Cubic Li3SrAlTe4 from first principles

Li3SrAlTe4 was built from Li3SrGaTe4 (P-43m; itself a randomly generated crystal) by replacing Ga by Al.

PBE: plane-wave DFT (VASP), gave the structure
PBE0: hybrid DFT (VASP), at the PBE geometry
SevenNet-0+D3(BJ): machine-learned potential, relaxed for itself
r2SCAN: meta-GGA DFT (GPAW), relaxed for itself

Computing times, on virtual CPUs of a shared server
Method | k-points | One run
PBE (VASP) | 4×4×4 | not given
r2SCAN (GPAW) | 4×4×4 | 2.6 min on 2 CPUs
PBE0 (VASP) | 2×2×2 | not given
SevenNet-0+D3(BJ) | n/a | under 1 s on 1 CPU
One run is the wall time to compute the 9-atom cell from scratch, at fixed geometry with those k-points, plus any analysis of its bands, orbitals and charges, which differs between methods.

Spin-orbit coupling is left out of the properties listed below, though the crystal holds Te.

data_Li3SrAlTe4
_symmetry_space_group_name_H-M 'P-43m'
_symmetry_Int_Tables_number 215
_cell_length_a 6.595
_cell_length_b 6.595
_cell_length_c 6.595
_cell_angle_alpha 90
_cell_angle_beta 90
_cell_angle_gamma 90
loop_
_atom_site_label
_atom_site_fract_x
_atom_site_fract_y
_atom_site_fract_z
Li1 0 0 0.5
Al1 0.5 0.5 0.5
Sr1 0 0 0
Te1 0.2675 0.2675 0.7325

Al has 4 Te at 2.66 Å.

Band gap (eV): PBE gives 1.43, PBE0 gives 2.92, r2SCAN gives 1.98
Formation energy (eV/atom): PBE gives −0.795, SevenNet-0+D3(BJ) gives −0.753
Volume per atom (Å³): PBE gives 31.88, SevenNet-0+D3(BJ) gives 30.27, r2SCAN gives 31.58
Mean static permittivity: PBE gives 9.4
Bulk modulus (GPa): PBE gives 30, SevenNet-0+D3(BJ) gives 26
Harmonic-mean electron mass (m_e): PBE gives 0.316
Harmonic-mean hole mass (m_e): PBE gives 0.83
Long-wavelength refractive index: PBE gives 2.37
Shear modulus (GPa): PBE gives 10, SevenNet-0+D3(BJ) gives 10

In PBE the gap is direct; the valence edge is mainly Te p; the conduction edge is mainly Al s and Te s.

At 0 K, PBE finds no imaginary vibration at the zone centre.